Relaxed crystal structures

Mn2GeO6 (Cmmm), relaxed in r2SCAN+U:
{"group": "Cmmm", "cell": {"a": 6.217, "b": 18.661, "c": 2.876}, "sites": [["Ge", "2a", 0, 0, 0], ["Ge", "2c", 0.5, 0, 0.5], ["Mn", "4j", 0, 0.1668, 0.5], ["Mn", "4i", 0, 0.3329, 0], ["O", "4g", 0.306, 0, 0], ["O", "4j", 0, 0.0645, 0.5], ["O", "8p", 0.3051, 0.3334, 0], ["O", "4j", 0, 0.2681, 0.5], ["O", "4j", 0, 0.3981, 0.5]]}

MnGeO4 (Pmn21), relaxed in r2SCAN+U:
{"group": "Pmn2_1", "cell": {"a": 2.874, "b": 8.809, "c": 4.402}, "sites": [["Mn", "2a", 0, 0.8758, 0], ["Ge", "2a", 0, 0.3745, 0.002], ["O", "2a", 0, 0.028, 0.3033], ["O", "2a", 0, 0.7218, 0.6958], ["O", "2a", 0, 0.5281, 0.3085], ["O", "2a", 0, 0.2219, 0.6956]]}

MnAlO3(OH) (Pmn21), relaxed in r2SCAN+U:
{"group": "Pmn2_1", "cell": {"a": 2.862, "b": 9.173, "c": 4.265}, "sites": [["Mn", "2a", 0, 0.8784, 0], ["Al", "2a", 0, 0.3598, 0.0067], ["O", "2a", 0, 0.0391, 0.2768], ["O", "2a", 0, 0.7067, 0.7366], ["O", "2a", 0, 0.5479, 0.2444], ["O", "2a", 0, 0.207, 0.7213], ["H", "2a", 0, 0.6115, 0.0516]]}

ZnMnO2 (Pmn21), relaxed in r2SCAN+U:
{"group": "Pmn2_1", "cell": {"a": 3.277, "b": 5.795, "c": 5.293}, "sites": [["Mn", "2a", 0, 0.0893, 0], ["Zn", "2a", 0, 0.4191, 0.4984], ["O", "2a", 0, 0.0945, 0.3897], ["O", "2a", 0, 0.4264, 0.8737]]}

MgZnMn2O4 (Pm), relaxed in r2SCAN+U:
{"group": "Pm", "cell": {"a": 5.817, "b": 3.289, "c": 5.252, "beta": 90.02}, "sites": [["Mn", "1a", 0.089, 0, 0], ["Mn", "1b", 0.9129, 0.5, 0.503], ["Zn", "1a", 0.4202, 0, 0.5053], ["Mg", "1b", 0.5793, 0.5, 1.0021], ["O", "1a", 0.0961, 0, 0.3946], ["O", "1b", 0.903, 0.5, 0.8965], ["O", "1a", 0.4269, 0, 0.883], ["O", "1b", 0.5749, 0.5, 0.3799]]}

ZnMnO2 (Cm), relaxed in r2SCAN+U:
{"group": "Cm", "cell": {"a": 22.023, "b": 3.276, "c": 5.784, "beta": 105.59}, "sites": [["Mn", "2a", 0, 0, 0.911], ["Mn", "2a", 0.6259, 0, 0.2101], ["Mn", "2a", 0.2496, 0, 0.16], ["Mn", "2a", 0.8754, 0, 0.4635], ["Zn", "2a", 0.5001, 0, 0.4114], ["Zn", "2a", 0.1243, 0, 0.7008], ["Zn", "2a", 0.7503, 0, 0.6699], ["Zn", "2a", 0.3748, 0, 0.9617], ["O", "2a", 0.0971, 0, -0.001], ["O", "2a", 0.7226, 0, 0.317], ["O", "2a", 0.3462, 0, 0.2543], ["O", "2a", 0.9721, 0, 0.5436], ["O", "2a", 0.5937, 0, 0.5131], ["O", "2a", 0.2182, 0, 0.79], ["O", "2a", 0.8442, 0, 0.7717], ["O", "2a", 0.4686, 0, 0.0576]]}

Zn2MnO3 (Cm), relaxed in r2SCAN+U:
{"group": "Cm", "cell": {"a": 12.043, "b": 3.262, "c": 7.784, "beta": 104.85}, "sites": [["Mn", "2a", 0, 0, 0], ["Mn", "2a", 0.6682, 0, 0.3364], ["Zn", "2a", 0.3323, 0, 0.6668], ["Zn", "2a", 0.7244, 0, 0.9411], ["Zn", "2a", 0.3884, 0, 0.2809], ["Zn", "2a", 0.0541, 0, 0.6139], ["O", "2a", 0.1303, 0, 0.8716], ["O", "2a", 0.7956, 0, 0.2018], ["O", "2a", 0.458, 0, 0.5418], ["O", "2a", 0.8459, 0, 0.8119], ["O", "2a", 0.5118, 0, 0.158], ["O", "2a", 0.1811, 0, 0.4957]]}

ZnMnO2 (Cm), relaxed in r2SCAN+U:
{"group": "Cm", "cell": {"a": 10.872, "b": 3.255, "c": 5.736, "beta": 99.39}, "sites": [["Mn", "2a", 0, 0, 0], ["Mn", "2a", 0.7541, 0, 0.2538], ["Zn", "2a", 0.5029, 0, 0.5067], ["Zn", "2a", 0.2494, 0, 0.747], ["O", "2a", 0.1914, 0, 0.055], ["O", "2a", 0.9452, 0, 0.3255], ["O", "2a", 0.6869, 0, 0.5703], ["O", "2a", 0.4334, 0, 0.8034]]}
